Relaxed surfaces of ZrO2 (P42/nmc)

Miller indices refer to the conventional cell with roughly a = 3.6 Å, c = 5.2 Å. A slab's termination, or an adsorbate's site, needn't be the most stable one. Unless it was free, the lattice is the bulk crystal's, which may come from another functional.

A (321) slab (44 O and 22 Zr atoms), relaxed in r2SCAN with the first 22 atoms held:
66
Lattice="7.299 0 0 -1.586 9.4695 0 0 0 25.4062" pbc="T T F"
O 2.12 5.413 10.934
O 5.37 5.039 11.038
O 0.247 3.656 11.424
O 3.498 3.282 11.529
Zr 1.968 7.325 11.722
Zr 5.617 7.325 11.722
O 5.674 1.899 11.915
O 1.625 1.525 12.019
O 3.801 0.142 12.406
O 5.466 9.238 12.51
Zr 1.872 3.811 12.703
Zr 5.522 3.811 12.703
O 0.343 7.855 12.896
O 3.593 7.481 13.001
O 5.769 6.098 13.387
O 1.721 5.724 13.491
Zr 1.777 0.298 13.684
Zr 5.427 0.298 13.684
O 3.897 4.341 13.877
O -0.152 3.967 13.982
O 2.024 2.584 14.368
O 5.275 2.21 14.472
O 0.529 2.171 6.714
O 4.136 2.5 7.185
O 4.469 9.353 7.254
Zr 5.994 1.804 7.568
O 1.558 8.498 7.616
Zr 2.189 2.507 7.705
O 3.791 6.414 8.167
O -0.265 6.096 8.299
Zr 3.326 8.351 8.527
O 2.13 4.238 8.708
Zr 0.1 7.981 8.864
O -0.381 2.869 9.138
O 2.11 1.476 9.397
O 5.192 0.944 9.484
Zr 0.346 4.807 9.695
Zr 3.754 5.276 9.73
O -1.349 8.979 9.901
O 1.712 8.565 10.107
O 3.909 7.251 10.514
Zr -0.008 1.42 10.712
O 0.026 6.746 10.677
Zr 3.654 1.339 10.812
Zr 3.741 6.284 14.595
O 0.07 0.877 14.729
Zr 0.103 6.203 14.694
O 3.486 0.372 14.892
O 4.096 8.527 15.299
O -0.141 8.113 15.505
Zr 3.64 2.347 15.676
Zr -0.25 2.816 15.711
O 2.202 6.678 15.922
O 5.285 6.147 16.009
O 0.477 4.754 16.268
Zr 5.708 9.112 16.542
O 5.264 3.385 16.698
Zr 2.483 8.741 16.879
O 0.36 1.527 17.107
O 3.604 1.209 17.239
Zr 5.206 5.116 17.701
Zr 1.401 5.819 17.838
O 4.251 8.594 17.79
O 3.258 5.123 18.222
O 1.339 7.739 18.153
O -0.433 5.452 18.692

A (312) slab (40 O and 20 Zr atoms), relaxed in r2SCAN with the first 18 atoms held:
60
Lattice="7.299 0 0 0.191 8.8983 0 0 0 25.4409" pbc="T T F"
O 1.929 0.812 11.565
O 2.024 5.261 11.565
Zr 1.777 2.877 11.676
Zr 5.427 2.877 11.676
O 5.179 0.493 11.788
O 5.275 4.942 11.788
O 0.152 3.765 12.609
O 0.247 8.214 12.609
Zr 3.65 5.831 12.72
Zr 7.299 5.831 12.72
O 3.402 3.447 12.832
O 3.498 7.896 12.832
O 5.578 2.269 13.653
O 5.674 6.719 13.653
Zr 1.872 8.784 13.765
Zr 5.522 8.784 13.765
O 1.53 1.951 13.876
O 1.625 6.4 13.876
O 5.342 2.421 7.472
O 5.493 7.128 7.469
Zr 5.445 0.219 7.795
O 7.278 0.927 8.306
O 0.203 5.108 8.465
O 3.482 5.063 8.525
O 3.65 0.779 8.604
Zr 3.81 3.033 8.732
Zr 7.122 2.957 8.722
Zr 5.552 6.102 9.201
O 1.742 3.302 9.524
O 5.532 3.861 9.571
Zr 1.828 5.814 9.577
O 5.78 8.321 9.618
O 1.816 7.862 9.701
O 3.975 6.756 10.465
O 3.78 2.336 10.615
Zr 0.244 8.743 10.627
Zr 3.771 8.791 10.564
O 7.059 2.043 10.654
O 7.15 6.481 10.672
O 6.978 0.427 14.825
O 3.699 0.719 14.787
Zr 3.406 2.918 14.814
O 3.799 5.18 14.769
Zr 7.178 2.87 14.877
O 6.973 4.905 14.976
O 1.834 3.799 15.739
O 5.169 3.34 15.823
Zr 1.822 5.847 15.864
O 5.417 7.8 15.87
O 1.908 8.359 15.916
Zr 5.396 5.559 16.24
Zr 7.138 8.628 16.709
Zr 3.827 8.704 16.719
O 7.108 1.983 16.837
O 0.168 6.598 16.916
O 3.447 6.553 16.976
O 3.479 1.836 17.135
Zr 5.312 2.544 17.646
O 5.415 0.342 17.969
O 5.455 4.533 17.972

A (311) slab (40 O and 20 Zr atoms), relaxed in r2SCAN with the first 22 atoms held:
60
Lattice="6.3486 0 0 -0.2196 9.5989 0 0 0 26.2463" pbc="T T F"
Zr 4.086 8.201 11.176
O 1.759 7.66 11.395
O 5.501 2.568 11.513
Zr 3.174 2.027 11.732
O 3.912 6.285 11.951
O 1.306 1.193 12.07
Zr 2.043 5.452 12.289
O 6.065 4.911 12.508
O 3.239 9.418 12.626
Zr 0.912 8.877 12.845
O 1.869 3.536 13.064
O 5.392 8.043 13.182
Zr 0 2.702 13.401
O 4.022 2.162 13.62
O 1.196 6.668 13.739
Zr 5.217 6.127 13.958
O 6.174 0.787 14.177
O 3.349 5.294 14.295
Zr 4.086 9.552 14.514
O 1.759 9.011 14.733
O 5.501 3.919 14.852
Zr 3.174 3.378 15.071
O -0.104 7.232 7.639
O 2.699 2.454 7.889
O 5.232 0.747 8.016
O 2.373 5.991 8.095
Zr 3.282 0.662 8.337
Zr 4.517 6.6 8.288
O 4.54 4.635 8.713
Zr 2.391 4.135 8.949
O 1.191 9.52 8.958
O 3.361 8.103 9.125
Zr 1.141 7.362 9.258
O 0.544 3.107 9.442
Zr 6.2 1.135 9.703
O 5.486 6.714 10.028
O 3.89 0.946 10.191
O 1.223 5.352 10.315
Zr 5.606 4.431 10.525
O 3.289 3.827 10.786
O 5.811 9.167 10.949
O 1.449 2.412 15.298
O 3.971 7.752 15.46
Zr 1.654 7.148 15.721
O 6.038 6.227 15.932
O 3.59 1.034 16.055
O 1.774 4.865 16.218
Zr 1.28 0.845 16.543
O 0.368 8.472 16.805
Zr 6.119 4.217 16.988
O 3.899 3.476 17.121
O 6.069 2.059 17.288
Zr 4.869 7.444 17.298
O 2.721 6.944 17.533
Zr 4.198 1.318 17.909
Zr 2.743 4.979 17.958
O 2.247 1.234 18.23
O 4.888 5.588 18.151
O 4.562 9.125 18.358
O 1.016 4.347 18.607
